Relaxed structures from a DFT study of these cases:
- H2 adsorbed on a full inhibitor layer of 3-hexyne (bound by hexyne → C6H9* + ½ H2; 2.8 per nm²) on bare TiN(100)
- the reaction C6H9* + H2 → hexyne + H* at a full inhibitor layer of 3-hexyne (bound by hexyne → C6H9* + ½ H2; 2.8 per nm²) on bare TiN(100)

They can include metastable forms and reference structures, such as a clean host or a free molecule. Learned potentials proposed many of the starting structures, and made any amorphous part.

A slab (C24H37N80Ti80), relaxed in r2SCAN+rVV10 with the first 80 atoms held:
221
Lattice="13.3585 0 0 0 13.3585 0 0 0 27.5" pbc="T T F"
N 0 0 6
N 6.679 0 6
Ti 4.676 0.668 6
Ti 11.355 0.668 6
N 2.672 1.336 6
N 9.351 1.336 6
Ti 0.668 2.004 6
Ti 7.347 2.004 6
N 5.343 2.672 6
N 12.023 2.672 6
Ti 3.34 3.34 6
Ti 10.019 3.34 6
N 1.336 4.008 6
N 8.015 4.008 6
Ti 6.011 4.676 6
Ti 12.691 4.676 6
N 4.008 5.343 6
N 10.687 5.343 6
Ti 2.004 6.011 6
Ti 8.683 6.011 6
N 0 6.679 6
N 6.679 6.679 6
Ti 4.676 7.347 6
Ti 11.355 7.347 6
N 2.672 8.015 6
N 9.351 8.015 6
Ti 0.668 8.683 6
Ti 7.347 8.683 6
N 5.343 9.351 6
N 12.023 9.351 6
Ti 3.34 10.019 6
Ti 10.019 10.019 6
N 1.336 10.687 6
N 8.015 10.687 6
Ti 6.011 11.355 6
Ti 12.691 11.355 6
N 4.008 12.023 6
N 10.687 12.023 6
Ti 2.004 12.691 6
Ti 8.683 12.691 6
Ti 0 0 8.112
Ti 6.679 0 8.112
N 4.676 0.668 8.112
N 11.355 0.668 8.112
Ti 2.672 1.336 8.112
Ti 9.351 1.336 8.112
N 0.668 2.004 8.112
N 7.347 2.004 8.112
Ti 5.343 2.672 8.112
Ti 12.023 2.672 8.112
N 3.34 3.34 8.112
N 10.019 3.34 8.112
Ti 1.336 4.008 8.112
Ti 8.015 4.008 8.112
N 6.011 4.676 8.112
N 12.691 4.676 8.112
Ti 4.008 5.343 8.112
Ti 10.687 5.343 8.112
N 2.004 6.011 8.112
N 8.683 6.011 8.112
Ti 0 6.679 8.112
Ti 6.679 6.679 8.112
N 4.676 7.347 8.112
N 11.355 7.347 8.112
Ti 2.672 8.015 8.112
Ti 9.351 8.015 8.112
N 0.668 8.683 8.112
N 7.347 8.683 8.112
Ti 5.343 9.351 8.112
Ti 12.023 9.351 8.112
N 3.34 10.019 8.112
N 10.019 10.019 8.112
Ti 1.336 10.687 8.112
Ti 8.015 10.687 8.112
N 6.011 11.355 8.112
N 12.691 11.355 8.112
Ti 4.008 12.023 8.112
Ti 10.687 12.023 8.112
N 2.004 12.691 8.112
N 8.683 12.691 8.112
N 13.352 0.004 10.24
Ti 4.699 0.658 10.225
Ti 11.326 0.674 10.231
N 2.678 1.332 10.239
Ti 0.669 2.001 10.221
Ti 7.369 1.985 10.229
N 5.351 2.674 10.239
N 12.023 2.671 10.245
Ti 3.347 3.361 10.22
Ti 10.028 3.358 10.233
N 1.331 4.013 10.242
N 8.013 4.009 10.243
Ti 5.994 4.703 10.222
Ti 12.663 4.686 10.224
N 10.683 5.342 10.232
N 4.006 5.352 10.25
Ti 2.029 6.017 10.246
Ti 8.698 6.013 10.239
N 0.008 6.682 10.238
Ti 11.352 7.315 10.224
N 9.346 8.018 10.245
Ti 0.686 8.702 10.213
Ti 7.315 8.677 10.241
N 12.017 9.349 10.235
Ti 9.992 10.028 10.228
N 1.347 10.684 10.241
Ti 6.035 11.347 10.247
Ti 12.719 11.354 10.218
N 10.683 12.023 10.242
Ti 1.995 12.663 10.221
Ti 8.653 12.698 10.234
N 6.676 13.357 10.247
N 9.353 1.339 10.251
N 6.681 6.679 10.262
Ti 4.676 7.352 10.262
N 2.673 8.015 10.268
N 5.338 9.352 10.261
Ti 3.347 10.002 10.252
N 8.014 10.68 10.252
N 4.014 12.016 10.25
Ti 0.001 0.001 12.231
Ti 2.671 1.335 12.221
Ti 5.347 2.67 12.226
Ti 12.017 2.673 12.24
Ti 1.338 4.001 12.229
Ti 8.033 4.019 12.239
Ti 13.346 6.674 12.247
Ti 9.359 8.008 12.242
Ti 12.025 9.359 12.213
Ti 4.01 12.02 12.242
Ti 10.689 12.029 12.227
N 7.344 2.036 12.311
N 6.023 4.65 12.289
N 8.686 6.012 12.347
Ti 2.64 8.025 12.337
N 0.635 8.681 12.27
N 7.363 8.656 12.318
N 10.034 10.017 12.342
Ti 8.016 10.677 12.35
N 6.009 11.381 12.324
N 8.697 12.674 12.331
Ti 6.682 0.013 12.407
N 4.664 0.671 12.361
N 11.363 0.666 12.364
Ti 9.331 1.327 12.361
N 0.667 2.003 12.387
N 3.334 3.323 12.364
N 10.018 3.338 12.359
N 12.702 4.667 12.355
Ti 3.998 5.331 12.411
Ti 10.702 5.347 12.448
N 1.995 6.002 12.363
Ti 6.654 6.654 12.371
N 4.667 7.368 12.367
N 11.359 7.362 12.359
N 3.353 10.024 12.356
Ti 1.33 10.703 12.412
N 12.679 11.363 12.362
N 2.006 12.701 12.371
Ti 5.35 9.352 12.465
H 10.747 5.356 14.21
H 0.537 6.191 14.47
C 6.789 0.23 14.648
C 4.171 5.27 14.637
C 1.31 10.541 14.614
H 7.439 4.188 14.732
C 5.686 9.555 14.669
C 7.95 0.717 14.835
C 9.224 1.187 14.828
C 5.319 5.782 14.838
C 6.613 6.186 14.84
H 12.912 7.648 14.824
H 9.047 8.383 14.836
C 6.877 10.008 14.809
C 8.17 10.375 14.842
H 4.422 1.617 14.862
H 8.675 5.467 14.901
C 1.553 9.311 14.894
H 10.232 9.704 14.936
H 9.348 2.264 14.965
C 1.689 7.982 14.968
H 8.388 11.431 15.003
H 10.313 12.668 14.975
H 11.33 0.749 15.082
C 0.465 7.105 15.084
H 6.82 7.226 15.101
H 2.141 5.039 15.226
C 7.673 5.159 15.201
H 2.65 7.537 15.216
H 0.087 12.158 15.22
H 4.997 12.539 15.154
C 9.238 9.382 15.254
C 10.361 0.334 15.365
H 3.135 3.628 15.441
H 1.796 12.458 15.368
C 1.031 11.689 15.536
C 3.133 4.719 15.56
C 5.638 13.325 15.572
H 4.493 8.164 15.704
H 3.815 9.766 15.654
C 4.811 1.231 15.81
C 4.755 9.224 15.798
H 0.32 6.724 16.101
H 5.419 2.015 16.264
H 7.691 4.957 16.277
H 9.26 9.25 16.341
H 10.332 0.256 16.457
H 3.96 1.027 16.465
H 6.003 12.942 16.53
C 3.331 5.083 17.028
C 0.962 11.326 17.014
H 3.292 6.166 17.165
C 5.318 9.487 17.189
H 0.18 10.585 17.193
H 5.579 10.541 17.31
H 1.908 10.893 17.345
H 4.306 4.74 17.378
H 6.224 8.901 17.357
H 0.752 12.203 17.631
H 2.56 4.632 17.656
H 4.594 9.223 17.963

A molecule (C6H10), relaxed in r2SCAN+rVV10:
16
C6H10
C 2.232 -1.634 0.422
C 1.526 -1.222 -0.873
C 0.274 -0.522 -0.635
C -0.764 0.047 -0.408
C -1.995 0.767 -0.128
C -1.755 2.096 0.595
H 3.164 -2.155 0.201
H 1.597 -2.295 1.012
H 2.461 -0.758 1.03
H 1.333 -2.109 -1.485
H 2.19 -0.585 -1.467
H -2.654 0.135 0.476
H -1.254 1.93 1.548
H -2.701 2.604 0.785
H -1.125 2.751 -0.006
H -2.528 0.95 -1.066
